Relaxed structures: K2SiH6

One point defect at a time was put into K2SiH6: Si vacancy; F interstitial. The perfect cell has 36 atoms. Its lattice was held, and the atoms relaxed.

K2SiH6 (Fm-3m), relaxed in PBEsol (VASP):
{"group": "Fm-3m", "cell": {"a": 7.671}, "sites": [["H", "24e", 0, 0, 0.2109], ["K", "8c", 0.25, 0.25, 0.25], ["Si", "4a", 0, 0, 0]]}

A neutral Si vacancy in K2SiH6 (Fm-3m), 36-atom cell, relaxed in HSE06 (VASP) (doubtful: the result may have an error that comes from the set-up or the analysis):
{"group": "C2", "cell": {"a": 11.045, "b": 11.045, "c": 7.81, "beta": 90.0}, "sites": [["H", "4c", 0, 0.5148, 0.7959], ["H", "4c", 0, 0.0214, 0.792], ["H", "4c", 0.1031, 0.4112, 0], ["H", "4c", 0.1036, 0.6179, 0], ["H", "4c", 0.1114, 0.9027, 0], ["H", "4c", 0.1469, 0.3689, 0.5], ["H", "4c", 0.1476, 0.6626, 0.5], ["H", "4c", 0.1483, 0.1646, 0.5], ["H", "4c", 0.1491, 0.8665, 0.5], ["H", "4c", 0.1581, 0.8523, 0], ["H", "4c", 0.2495, 0.2654, 0.293], ["H", "4c", 0.2495, 0.2654, 0.707], ["K", "4c", 0, 0.7683, 0.7374], ["K", "4c", 0, 0.262, 0.7426], ["K", "4c", 0.2459, 0.0164, 0.2597], ["K", "4c", 0.246, 0.0164, 0.7403], ["Si", "2a", 0, 0.5147, 0], ["Si", "4c", 0.2493, 0.2656, 0.5]]}

A neutral Si vacancy in K2SiH6 (Fm-3m), 36-atom cell, relaxed in PBEsol (VASP) (doubtful: the result may have an error that comes from the set-up or the analysis):
{"group": "C2", "cell": {"a": 10.848, "b": 10.848, "c": 7.671, "beta": 90.0}, "sites": [["H", "4c", 0, 0.515, 0.2096], ["H", "4c", 0, 0.0202, 0.2038], ["H", "4c", 0.1057, 0.9078, 0.0001], ["H", "4c", 0.1061, 0.4089, 0], ["H", "4c", 0.1063, 0.6213, 0], ["H", "4c", 0.1439, 0.371, 0.5], ["H", "4c", 0.1449, 0.6592, 0.5], ["H", "4c", 0.1452, 0.161, 0.5], ["H", "4c", 0.1463, 0.8688, 0.5], ["H", "4c", 0.1543, 0.8543, 0], ["H", "4c", 0.2495, 0.2648, 0.7127], ["H", "4c", 0.2495, 0.2648, 0.2873], ["K", "4c", 0, 0.7675, 0.7396], ["K", "4c", 0, 0.2621, 0.2558], ["K", "4c", 0.2466, 0.0154, 0.7423], ["K", "4c", 0.2466, 0.0154, 0.2577], ["Si", "2a", 0, 0.5152, 0], ["Si", "4c", 0.2493, 0.2649, 0.5]]}

A neutral Si vacancy in K2SiH6 (Fm-3m), 36-atom cell, relaxed in r2SCAN (VASP) (doubtful: the result may have an error that comes from the set-up or the analysis):
{"group": "C2", "cell": {"a": 10.956, "b": 10.956, "c": 7.747, "beta": 90.0}, "sites": [["H", "4c", 0, 0.5151, 0.7943], ["H", "4c", 0.0002, 0.021, 0.7927], ["H", "4c", 0.1039, 0.4108, 0], ["H", "4c", 0.1044, 0.6191, 0], ["H", "4c", 0.1104, 0.904, 0.9997], ["H", "4c", 0.1461, 0.3694, 0.5], ["H", "4c", 0.1468, 0.6616, 0.5], ["H", "4c", 0.1475, 0.1635, 0.5], ["H", "4c", 0.1484, 0.8671, 0.5], ["H", "4c", 0.1574, 0.853, 0], ["H", "4c", 0.2495, 0.2651, 0.2914], ["H", "4c", 0.2495, 0.2651, 0.7086], ["K", "4c", 0, 0.7681, 0.739], ["K", "4c", 0.0001, 0.2625, 0.7433], ["K", "4c", 0.2462, 0.0159, 0.2584], ["K", "4c", 0.2465, 0.0159, 0.7414], ["Si", "2a", 0, 0.5151, 0], ["Si", "4c", 0.2493, 0.2653, 0.5]]}

A neutral Si vacancy in K2SiH6 (Fm-3m), 36-atom cell, relaxed in BLYP (SIESTA) (doubtful: the result may have an error that comes from the set-up or the analysis):
{"group": "C2", "cell": {"a": 11.288, "b": 11.288, "c": 7.982, "beta": 90.0}, "sites": [["H", "4c", 0, 0.5144, 0.2029], ["H", "4c", 0.0001, 0.0226, 0.7924], ["H", "4c", 0.1026, 0.4111, 0], ["H", "4c", 0.1033, 0.617, 0], ["H", "4c", 0.1128, 0.9028, 0.9998], ["H", "4c", 0.1477, 0.3684, 0.5], ["H", "4c", 0.1478, 0.6631, 0.5], ["H", "4c", 0.1492, 0.1652, 0.5], ["H", "4c", 0.1493, 0.8659, 0.5], ["H", "4c", 0.16, 0.8519, 0.0001], ["H", "4c", 0.2497, 0.2653, 0.2943], ["H", "4c", 0.2497, 0.2653, 0.7058], ["K", "4c", 0, 0.2615, 0.7425], ["K", "4c", 0, 0.7691, 0.7383], ["K", "4c", 0.2454, 0.0167, 0.2597], ["K", "4c", 0.2454, 0.0167, 0.7403], ["Si", "2a", 0, 0.5142, 0], ["Si", "4c", 0.2496, 0.2656, 0.5]]}

A neutral F interstitial in K2SiH6 (Fm-3m), 36-atom cell, spin-polarized, relaxed in HSE06 (VASP):
37
Lattice="0 0 7.8099 7.8099 0 0 0 7.8099 0" pbc="T T T"
H 6.303 0.032 0
H 4.128 2.334 0
H 0.002 2.433 0
H 7.682 3.199 0
F 2.345 3.886 0
Si 4.125 3.922 0
H 5.684 3.962 0
H 4.061 5.503 0
H 0.082 6.215 0
Si 0.122 7.759 0
H 1.75 7.765 0
H 4.094 3.915 1.59
H 0.121 7.804 1.631
K 2.061 1.937 1.962
K 5.96 1.925 1.989
K 2.072 5.821 1.98
K 5.947 5.868 2
H 4 -0.001 2.304
H 0.089 3.907 2.313
Si 3.995 0 3.905
H 5.598 0.001 3.905
H 3.998 1.608 3.905
H 0.093 2.295 3.905
Si 0.092 3.904 3.905
H 1.702 3.897 3.905
H 6.295 3.903 3.905
H 0.098 5.506 3.905
H 4.002 6.201 3.905
H 2.399 7.807 3.905
H 4 -0.001 5.506
H 0.089 3.907 5.497
K 2.061 1.937 5.848
K 5.96 1.925 5.821
K 2.072 5.821 5.83
K 5.947 5.868 5.81
H 4.094 3.915 6.219
H 0.121 7.804 6.179

A neutral F interstitial in K2SiH6 (Fm-3m), 36-atom cell, spin-polarized, relaxed in PBEsol (VASP):
37
Lattice="0 0 7.6706 7.6706 0 0 0 7.6706 0" pbc="T T T"
H 6.154 0.056 0
H 0 2.216 0
H 4.047 2.252 0
H 7.522 3.022 0
F 2.261 3.828 0
Si 4.054 3.855 0
H 5.634 3.884 0
H 3.995 5.453 0
H 0.086 6.07 0
Si 0.119 7.625 0
H 1.755 7.66 0
H 0.119 0.025 1.637
H 4.02 3.85 1.606
K 2.031 1.918 1.936
K 5.846 1.907 1.961
K 2.043 5.727 1.953
K 5.837 5.768 1.968
H 3.929 0.006 2.219
H 0.085 3.842 2.223
H 2.312 0.003 3.835
Si 3.924 0.006 3.835
H 5.542 0.009 3.835
H 3.926 1.631 3.835
H 0.093 2.216 3.835
Si 0.091 3.84 3.835
H 1.716 3.835 3.835
H 6.138 3.84 3.835
H 0.098 5.458 3.835
H 3.932 6.052 3.835
H 0.085 3.842 5.447
H 3.929 0.006 5.452
K 2.031 1.918 5.735
K 5.846 1.907 5.71
K 2.043 5.727 5.718
K 5.837 5.768 5.703
H 0.119 0.025 6.033
H 4.02 3.85 6.064

A neutral F interstitial in K2SiH6 (Fm-3m), 36-atom cell, spin-polarized, relaxed in r2SCAN (VASP):
37
Lattice="0 0 7.7468 7.7468 0 0 0 7.7468 0" pbc="T T T"
H 6.242 0.027 0
H 4.074 2.304 0
H 0.01 2.356 0
H 7.635 3.133 0
F 2.298 3.866 0
Si 4.083 3.892 0
H 5.642 3.924 0
H 4.025 5.473 0
H 0.087 6.143 0
Si 0.121 7.689 0
H 1.746 7.706 0
H 4.049 3.885 1.589
H 0.12 7.741 1.626
K 2.044 1.934 1.939
K 5.915 1.916 1.969
K 2.058 5.777 1.961
K 5.9 5.822 1.983
H 3.969 0.005 2.273
H 0.092 3.88 2.281
H 2.368 0.002 3.873
Si 3.964 0.006 3.873
H 5.567 0.007 3.873
H 3.968 1.613 3.873
H 0.096 2.268 3.873
Si 0.095 3.876 3.873
H 1.705 3.869 3.873
H 6.234 3.874 3.873
H 0.101 5.478 3.873
H 3.971 6.144 3.873
H 3.969 0.005 5.474
H 0.092 3.88 5.465
K 2.044 1.934 5.807
K 5.915 1.916 5.778
K 2.058 5.777 5.786
K 5.9 5.822 5.764
H 0.12 7.741 6.12
H 4.049 3.885 6.157

A neutral F interstitial in K2SiH6 (Fm-3m), 36-atom cell, spin-polarized, relaxed in BLYP (SIESTA):
37
Lattice="0 0 7.9821 7.9821 0 0 0 7.9821 0" pbc="T T T"
H 6.446 0.059 0
H 7.968 2.336 0
H 4.257 2.408 0
H 7.837 3.137 0
F 2.365 3.95 0
Si 4.26 4.016 0
H 5.839 4.081 0
H 4.142 5.615 0
H 0.088 6.386 0
Si 0.122 7.944 0
H 1.78 7.974 0
H 4.2 4.009 1.612
H 0.121 0.027 1.659
K 2.121 2.008 2
K 2.121 5.928 2.003
K 6.083 1.962 2.057
K 6.082 6.009 2.059
H 4.079 0.001 2.363
H 0.088 3.997 2.374
H 5.701 0.003 3.991
H 4.076 1.639 3.991
H 0.093 2.358 3.991
Si 0.093 3.993 3.991
H 1.733 3.988 3.991
H 6.438 3.993 3.991
H 0.098 5.623 3.991
H 4.081 6.343 3.991
H 2.45 7.98 3.991
Si 4.068 7.981 3.991
H 4.079 0.001 5.619
H 0.088 3.997 5.608
K 6.083 1.962 5.925
K 6.082 6.009 5.923
K 2.121 2.008 5.982
K 2.121 5.928 5.979
H 0.121 0.027 6.323
H 4.2 4.009 6.37
